Relaxed structures from a DFT study of interstitial H in amorphous In-Zn oxide (In:Zn = 1:5)

They can include metastable forms and reference structures, such as a clean host or a free molecule. Learned potentials proposed many of the starting structures, and made any amorphous part.

A periodic cell (HIn12O78Zn60, charge -1), relaxed in r2SCAN:
151
Lattice="12.2385 0 0 0 12.2385 0 0 0 12.2385" pbc="T T T"
Zn 6.076 6.469 0.029
Zn 8.805 8.254 0.009
O 9.297 10.147 0.06
O 11.286 3.214 0.242
Zn 7.615 3.886 0.25
O 2.055 1.692 0.284
Zn 10.196 5.071 0.396
Zn 0.875 6.616 0.446
O 12.022 8.725 0.388
Zn 1.194 0.007 0.715
Zn 6.362 0.004 0.711
In 10.259 1.444 0.75
Zn 0.897 3.19 0.747
Zn 4.074 2.067 0.798
O 1.94 4.869 0.768
O 11.461 12.014 1.141
H 7.909 0.355 1.188
O 6.436 2.761 1.164
O 4.596 0.24 1.469
O 8.54 5.133 1.505
O 11.513 6.014 1.586
Zn 3.769 10.618 1.556
O 6.649 10.424 1.699
Zn 10.91 7.911 1.835
Zn 1.059 9.318 1.756
O 1.893 7.529 1.949
Zn 8.599 10.17 1.871
O 5.906 6.122 1.985
In 3.994 7.095 2.022
O 8.999 8.18 2.084
O 1.946 11.007 2.157
Zn 7.457 1.562 2.267
Zn 5.774 4.166 2.432
O 9.32 2.077 2.504
O 4.17 3.027 2.549
Zn 2.647 4.194 2.58
Zn 7.741 6.72 2.648
O 0.912 3.261 2.757
O 4.236 9.016 2.803
Zn 11.118 11.239 2.94
Zn 8.889 4.053 2.999
Zn 11.813 4.657 2.971
O 11.725 9.376 3.017
Zn 4.512 1.118 3.276
O 3.416 5.722 3.622
In 5.97 10.105 3.629
Zn 1.608 6.714 3.705
O 9.22 10.69 3.668
O 6.499 0.905 3.842
O 7.113 3.96 3.913
Zn 0.956 1.765 3.96
O 6.92 8.315 4.024
O 11.608 0.598 4.063
Zn 2.208 11.434 4.149
O 2.812 1.012 4.189
O 10.395 3.972 4.21
Zn 10.286 2.051 4.268
O 8.79 6.392 4.346
O 0.281 5.655 4.57
O 4.233 10.926 4.61
Zn 8.147 12.084 4.648
In 9.002 8.62 4.681
Zn 3.487 9.104 4.691
Zn 0.149 9.05 4.783
Zn 6.429 2.434 5.003
O 1.877 8.132 5.031
Zn 10.612 5.938 5.107
Zn 4.41 5.023 5.262
O 0.757 10.827 5.338
O 10.923 7.947 5.496
O 6.89 10.898 5.504
O 9.413 0.946 5.662
O 1.194 2.52 5.742
O 4.729 3.131 5.665
In 7.841 4.941 5.69
Zn 3.085 2.234 5.754
Zn 6.233 7.752 5.767
Zn 1.011 4.451 5.878
In 11.178 11.943 6.026
O 6.005 5.865 6.203
O 4.325 8.194 6.284
Zn 5.154 11.564 6.267
O 2.834 5.127 6.481
Zn 2.623 7.051 6.531
O 7.516 2.98 6.58
O 7.953 8.379 6.582
O 9.575 5.463 6.78
O 9.951 10.466 6.814
Zn 11.905 7.916 7.182
Zn 1.315 10.864 7.256
O 3.203 10.993 7.276
O 5.204 0.927 7.38
Zn 8.709 1.572 7.415
In 7.883 10.405 7.416
Zn 5.861 2.779 7.63
O 0.101 4.117 7.569
O 0.151 0.264 7.674
Zn 0.619 2.194 7.746
Zn 9.021 7.164 7.692
O 1.271 7.034 7.909
Zn 10.4 4.26 8
Zn 3.375 0.486 8.066
O 2.632 2.24 8.15
Zn 3.28 4.13 8.094
In 4.244 9.285 8.095
O 5.84 10.575 8.117
O 0.3 9.558 8.172
Zn 5.85 6.066 8.266
O 8.051 0.042 8.535
O 5.122 4.325 8.575
O 10.589 7.753 8.636
Zn 10.56 9.775 8.61
O 9.835 2.556 8.671
O 7.677 6.454 8.901
In 0.769 5.393 9.138
O 5.203 7.726 9.225
In 5.957 0.155 9.325
O 8.4 9.563 9.334
Zn 1.174 8.433 9.486
O 6.581 2.166 9.608
Zn 12.184 0.055 9.744
Zn 7.097 8.205 9.71
O 2.907 9.225 9.71
O 11.071 4.987 9.796
O 0.365 1.969 9.915
O 2.397 4.404 9.872
O 3.765 0.314 10.017
Zn 8.443 2.262 10.074
O 10.805 11.003 10.098
In 2.454 2.129 10.407
Zn 11.027 3.098 10.439
Zn 5.589 3.626 10.384
Zn 8.394 5.468 10.355
Zn 10.985 6.969 10.363
In 8.74 11.314 10.552
O 0.719 6.95 10.7
Zn 2.934 10.931 10.793
Zn 3.993 8.118 10.88
O 9.043 3.819 11.166
O 6.606 5.024 11.208
O 1.093 11.365 11.193
O 6.622 11.482 11.156
O 9.286 0.98 11.268
O 4.072 3.137 11.441
O 9.534 6.667 11.524
Zn 3.233 4.959 11.568
O 6.893 8.143 11.703
Zn 11.39 10.391 11.894
O 4.101 9.832 12.043
O 4.065 6.671 12.111
Zn 6.044 9.804 12.107

A periodic cell (HIn12O78Zn60, charge -1), relaxed in HSE06:
151
Lattice="12.2385 0 0 0 12.2385 0 0 0 12.2385" pbc="T T T"
Zn 6.062 6.466 0.023
Zn 8.786 8.251 0.002
O 9.277 10.149 0.059
O 11.28 3.192 0.236
O 2.043 1.69 0.266
Zn 7.624 3.891 0.25
Zn 10.191 5.077 0.393
Zn 0.873 6.611 0.45
O 12.012 8.732 0.383
Zn 6.356 0.016 0.699
In 10.253 1.438 0.743
Zn 1.189 12.236 0.7
Zn 4.042 2.059 0.785
Zn 0.888 3.185 0.751
O 1.936 4.861 0.763
O 11.454 12.024 1.144
H 7.909 0.332 1.219
O 6.46 2.751 1.166
O 4.593 0.244 1.464
O 8.546 5.125 1.511
O 11.512 6.008 1.584
Zn 3.779 10.611 1.558
O 6.63 10.43 1.713
Zn 10.907 7.912 1.828
Zn 1.057 9.307 1.75
O 1.899 7.523 1.947
Zn 8.579 10.154 1.876
O 5.902 6.123 1.98
In 3.993 7.087 2.019
O 8.99 8.17 2.057
O 1.952 10.999 2.144
Zn 7.463 1.564 2.289
Zn 5.787 4.159 2.418
O 9.33 2.068 2.497
O 4.174 3.028 2.526
Zn 2.652 4.193 2.568
Zn 7.747 6.716 2.65
O 0.918 3.26 2.756
O 4.246 8.993 2.805
Zn 11.126 11.241 2.945
Zn 8.887 4.041 3.001
Zn 11.82 4.655 2.98
O 11.729 9.375 3.009
Zn 4.516 1.13 3.261
O 3.419 5.721 3.614
In 5.965 10.098 3.635
Zn 1.619 6.714 3.712
O 9.221 10.666 3.675
O 6.502 0.912 3.858
O 7.118 3.97 3.919
Zn 0.966 1.773 3.971
O 6.928 8.332 4.038
O 11.616 0.598 4.077
Zn 2.214 11.433 4.136
O 2.821 1.008 4.193
O 10.393 3.971 4.205
Zn 10.287 2.046 4.262
O 8.782 6.407 4.358
O 0.277 5.661 4.572
O 4.233 10.904 4.607
In 8.993 8.624 4.704
Zn 3.503 9.077 4.695
Zn 8.154 12.067 4.656
Zn 0.146 9.052 4.774
Zn 6.431 2.447 5.008
O 1.874 8.134 5.032
Zn 10.604 5.945 5.107
Zn 4.412 5.027 5.276
O 0.752 10.83 5.328
O 10.914 7.962 5.499
O 6.89 10.892 5.506
O 9.42 0.941 5.66
O 1.205 2.536 5.742
O 4.728 3.137 5.66
In 7.84 4.945 5.689
Zn 3.091 2.229 5.754
Zn 6.24 7.759 5.779
Zn 1.016 4.463 5.887
In 11.181 11.947 6.029
O 6.02 5.872 6.203
O 4.324 8.195 6.305
Zn 5.155 11.555 6.267
O 2.84 5.14 6.487
Zn 2.61 7.06 6.541
O 7.519 2.992 6.579
O 7.957 8.394 6.593
O 9.564 5.46 6.778
O 9.945 10.492 6.818
Zn 11.889 7.921 7.196
Zn 1.314 10.858 7.238
O 3.203 10.99 7.285
O 5.209 0.923 7.378
Zn 8.714 1.575 7.408
In 7.884 10.416 7.423
Zn 5.872 2.776 7.637
O 0.109 4.122 7.575
O 0.153 0.264 7.662
Zn 0.636 2.196 7.747
Zn 9.017 7.162 7.698
O 1.255 7.028 7.912
Zn 10.411 4.26 7.995
Zn 3.398 0.479 8.084
O 2.644 2.233 8.15
Zn 3.283 4.128 8.097
In 4.251 9.295 8.1
O 5.84 10.581 8.12
O 0.299 9.559 8.169
Zn 5.854 6.064 8.273
O 8.046 0.045 8.533
O 5.124 4.324 8.574
O 10.576 7.77 8.644
Zn 10.56 9.793 8.609
O 9.833 2.558 8.667
O 7.675 6.459 8.908
In 0.768 5.396 9.141
O 5.2 7.735 9.218
In 5.969 0.157 9.32
O 8.388 9.581 9.333
Zn 1.182 8.431 9.478
O 6.583 2.159 9.606
Zn 12.19 0.051 9.738
Zn 7.094 8.211 9.705
O 2.914 9.22 9.702
O 11.081 4.989 9.789
O 0.376 1.967 9.909
O 2.388 4.408 9.863
O 3.773 0.317 10.025
Zn 8.45 2.256 10.074
O 10.794 11.015 10.103
In 2.453 2.127 10.398
Zn 11.031 3.102 10.434
Zn 5.588 3.616 10.381
Zn 8.384 5.475 10.371
Zn 10.986 6.966 10.356
In 8.734 11.315 10.557
O 0.717 6.949 10.696
Zn 2.939 10.927 10.786
Zn 4.007 8.123 10.879
O 6.621 11.488 11.149
O 9.042 3.817 11.158
O 6.599 5.015 11.215
O 1.098 11.365 11.181
O 9.262 0.971 11.286
O 4.06 3.131 11.425
O 9.535 6.67 11.518
Zn 3.22 4.953 11.564
O 6.876 8.144 11.695
Zn 11.365 10.396 11.901
O 4.107 9.833 12.039
O 4.056 6.67 12.114
Zn 6.052 9.814 12.113

A periodic cell (HIn12O78Zn60, charge -1), relaxed in r2SCAN:
151
Lattice="12.2385 0 0 0 12.2385 0 0 0 12.2385" pbc="T T T"
Zn 7.605 3.383 0.043
Zn 6.123 6.45 0.029
Zn 8.793 8.176 -0.001
Zn 6.052 9.863 0.004
O 11.314 3.064 0.118
O 9.293 10.082 0.06
O 2.094 1.67 0.238
Zn 10.235 4.835 0.349
O 11.906 8.714 0.35
Zn 0.792 6.625 0.404
O 1.828 4.87 0.622
Zn 1.139 0.05 0.693
Zn 6.324 0.177 0.663
Zn 4.178 2.064 0.741
Zn 0.892 3.134 0.657
O 6.469 2.073 0.843
In 10.08 1.537 0.907
O 11.415 12.079 1.094
O 8.974 3.712 1.402
O 4.484 0.2 1.48
O 11.426 5.958 1.574
Zn 3.693 10.635 1.567
Zn 0.964 9.368 1.677
O 6.802 10.709 1.722
O 1.84 7.628 1.814
Zn 10.855 7.873 1.844
In 3.942 7.188 1.921
Zn 8.692 10.124 1.899
O 5.988 6.289 1.984
O 8.925 8.113 2.005
O 1.87 11.023 2.174
Zn 2.636 4.182 2.39
O 4.287 3.126 2.455
Zn 7.352 2.091 2.554
O 9.073 1.184 2.746
O 0.928 3.239 2.672
O 4.36 9.069 2.768
Zn 7.501 7.14 2.913
Zn 11.155 11.284 2.884
Zn 5.513 4.564 2.967
Zn 11.83 4.616 2.954
O 11.681 9.359 2.993
Zn 8.861 4.504 3.071
Zn 4.437 1.16 3.209
O 3.229 5.766 3.326
Zn 1.536 6.736 3.567
In 6.029 10.328 3.632
O 9.31 10.691 3.673
O 6.333 0.859 3.826
O 7.137 3.663 3.821
Zn 0.968 1.798 3.932
O 11.664 0.603 4.038
O 10.409 3.889 4.123
O 2.808 1.027 4.22
Zn 10.244 2.014 4.159
O 8.648 6.082 4.192
O 7.045 8.556 4.199
Zn 2.187 11.445 4.165
H 5.498 5.664 4.266
Zn 8.233 0.001 4.389
O 0.209 5.716 4.533
Zn 3.564 9.078 4.642
Zn 0.166 9.009 4.726
O 4.261 10.914 4.666
O 1.911 8.133 4.922
Zn 6.297 2.256 5.132
Zn 10.539 5.976 5.083
In 9.097 9.102 5.072
O 0.738 10.785 5.339
Zn 4.526 5.069 5.409
O 10.872 7.953 5.5
O 7.048 11.057 5.514
O 9.468 0.941 5.657
O 1.17 2.579 5.704
In 7.773 4.803 5.718
Zn 3.054 2.253 5.798
O 4.711 3.146 5.791
Zn 0.998 4.507 5.815
Zn 6.278 7.769 5.853
In 11.206 11.969 5.986
O 4.338 8.185 6.281
Zn 5.214 11.583 6.265
O 2.866 5.17 6.419
O 6.187 5.926 6.478
Zn 2.585 7.088 6.463
O 7.468 2.902 6.599
O 9.522 5.446 6.749
O 7.939 8.427 6.739
O 9.915 10.434 6.724
Zn 11.841 7.931 7.21
Zn 8.744 1.539 7.346
Zn 1.277 10.829 7.265
O 3.157 10.975 7.289
O 5.204 0.921 7.393
O 0.107 4.167 7.516
In 7.853 10.52 7.489
O 0.16 0.265 7.64
Zn 0.612 2.221 7.705
Zn 5.835 2.784 7.72
Zn 8.961 7.091 7.753
O 1.25 7.081 7.86
Zn 3.356 0.474 8.034
Zn 10.408 4.237 7.958
O 2.649 2.25 8.082
Zn 3.278 4.162 8.055
In 4.215 9.292 8.086
O 5.813 10.603 8.112
O 0.207 9.578 8.207
Zn 5.87 6.111 8.414
O 8.051 0.115 8.614
O 9.918 2.472 8.583
O 5.102 4.368 8.633
O 10.533 7.736 8.677
Zn 10.486 9.761 8.688
In 0.75 5.432 9.1
O 7.682 6.506 9.083
O 5.217 7.8 9.262
In 5.902 0.166 9.372
O 8.415 9.631 9.365
Zn 1.135 8.46 9.498
O 6.54 2.173 9.613
Zn 12.206 0.052 9.712
O 2.882 9.225 9.716
O 0.397 1.965 9.833
O 2.381 4.427 9.805
O 11.067 4.966 9.752
Zn 7.099 8.292 9.765
Zn 8.469 2.084 9.94
O 3.735 0.31 9.999
O 10.747 11.1 10.095
In 2.458 2.144 10.372
Zn 11.018 3.049 10.357
Zn 5.576 3.65 10.405
Zn 8.364 5.374 10.409
Zn 10.898 6.896 10.399
O 0.65 6.966 10.661
In 8.698 11.323 10.659
Zn 2.919 10.928 10.81
O 9.036 3.687 10.935
Zn 4.019 8.155 10.89
O 1.065 11.34 11.185
O 6.573 11.47 11.178
O 4.04 3.171 11.416
O 6.656 4.878 11.418
O 8.963 0.97 11.512
Zn 3.194 4.99 11.508
O 9.504 6.5 11.648
O 6.862 8.185 11.749
Zn 11.354 10.436 11.891
O 4.103 6.652 12.068
O 4.101 9.822 12.069

A periodic cell (HIn12O78Zn60, charge -1), relaxed in HSE06:
151
Lattice="12.2385 0 0 0 12.2385 0 0 0 12.2385" pbc="T T T"
Zn 7.605 3.396 0.049
Zn 6.108 6.442 0.036
Zn 6.06 9.866 0.002
O 11.3 3.045 0.122
O 9.265 10.088 0.059
O 2.085 1.671 0.224
O 11.887 8.724 0.342
Zn 10.228 4.833 0.352
Zn 0.792 6.612 0.407
O 1.819 4.854 0.61
Zn 1.14 0.042 0.675
Zn 6.313 0.176 0.663
Zn 4.172 2.069 0.735
Zn 0.878 3.124 0.661
O 6.481 2.067 0.843
In 10.075 1.523 0.889
O 11.412 12.081 1.092
O 8.961 3.734 1.403
O 4.48 0.204 1.478
O 11.425 5.952 1.576
Zn 3.7 10.631 1.569
Zn 0.954 9.36 1.668
O 6.783 10.702 1.74
O 1.837 7.628 1.804
Zn 10.851 7.872 1.833
In 3.933 7.189 1.909
Zn 8.672 10.108 1.905
O 5.981 6.299 1.988
O 8.918 8.106 1.993
O 1.874 11.014 2.162
O 4.287 3.125 2.449
Zn 2.634 4.176 2.374
Zn 7.357 2.101 2.556
O 9.084 1.196 2.722
O 0.928 3.236 2.671
O 4.36 9.05 2.769
Zn 7.502 7.141 2.924
Zn 11.158 11.291 2.886
Zn 5.497 4.58 2.975
Zn 11.832 4.612 2.966
O 11.679 9.362 2.986
Zn 8.866 4.488 3.087
Zn 4.447 1.162 3.204
O 3.222 5.768 3.284
Zn 1.545 6.736 3.566
In 6.024 10.299 3.639
O 9.307 10.686 3.674
O 6.346 0.877 3.838
O 7.13 3.682 3.823
Zn 0.976 1.808 3.946
O 11.673 0.603 4.05
O 10.411 3.878 4.125
Zn 2.182 11.448 4.148
O 2.816 1.021 4.225
Zn 10.242 2.001 4.152
O 8.649 6.076 4.197
O 7.055 8.557 4.208
H 5.459 5.693 4.278
Zn 8.228 12.234 4.39
O 0.207 5.719 4.535
Zn 3.575 9.055 4.647
Zn 0.162 9.016 4.717
O 4.267 10.895 4.659
O 1.907 8.133 4.922
Zn 6.306 2.286 5.127
Zn 10.537 5.996 5.083
In 9.096 9.128 5.091
O 0.732 10.79 5.332
Zn 4.556 5.062 5.467
O 10.863 7.976 5.504
O 7.046 11.042 5.51
O 9.47 0.932 5.653
O 1.184 2.593 5.708
In 7.793 4.81 5.722
Zn 3.061 2.244 5.798
O 4.715 3.14 5.808
Zn 1.003 4.517 5.828
Zn 6.288 7.773 5.865
In 11.206 11.973 5.987
O 4.34 8.184 6.297
Zn 5.219 11.576 6.26
O 2.872 5.178 6.434
O 6.219 5.927 6.483
Zn 2.573 7.09 6.468
O 7.478 2.92 6.596
O 7.946 8.444 6.742
O 9.908 10.454 6.723
O 9.528 5.452 6.751
Zn 11.828 7.936 7.223
Zn 8.749 1.545 7.338
Zn 1.273 10.828 7.25
O 3.155 10.967 7.298
O 5.212 0.91 7.393
O 0.117 4.168 7.527
In 7.849 10.528 7.493
O 0.154 0.264 7.628
Zn 0.627 2.22 7.71
Zn 5.846 2.775 7.719
Zn 8.96 7.096 7.757
O 1.235 7.072 7.861
Zn 10.421 4.24 7.959
Zn 3.38 0.461 8.055
O 2.658 2.236 8.09
Zn 3.278 4.15 8.066
In 4.222 9.298 8.087
O 5.814 10.603 8.115
O 0.209 9.579 8.205
Zn 5.882 6.103 8.421
O 8.046 0.114 8.604
O 9.911 2.479 8.579
O 5.105 4.365 8.627
O 10.524 7.751 8.686
Zn 10.487 9.774 8.687
In 0.75 5.433 9.104
O 7.687 6.507 9.086
O 5.218 7.803 9.25
In 5.915 0.165 9.368
O 8.402 9.646 9.36
Zn 1.145 8.456 9.489
O 6.542 2.164 9.608
Zn 12.206 0.046 9.71
O 2.893 9.217 9.707
O 0.405 1.96 9.835
O 2.37 4.427 9.799
O 11.078 4.967 9.753
Zn 7.098 8.291 9.758
Zn 8.472 2.086 9.94
O 3.751 0.309 10.008
O 10.738 11.102 10.101
In 2.457 2.134 10.37
Zn 11.02 3.053 10.356
Zn 5.574 3.639 10.396
Zn 8.358 5.385 10.432
Zn 10.906 6.897 10.397
O 0.653 6.963 10.659
In 8.694 11.321 10.656
Zn 2.927 10.92 10.801
O 9.032 3.687 10.933
Zn 4.036 8.157 10.886
O 1.077 11.341 11.172
O 6.576 11.476 11.176
O 4.032 3.163 11.399
O 6.644 4.875 11.414
O 8.976 0.96 11.498
Zn 3.182 4.981 11.504
O 9.511 6.509 11.644
O 6.847 8.179 11.739
Zn 11.326 10.444 11.9
O 4.093 6.65 12.069
O 4.109 9.821 12.068
Zn 8.773 8.176 12.236
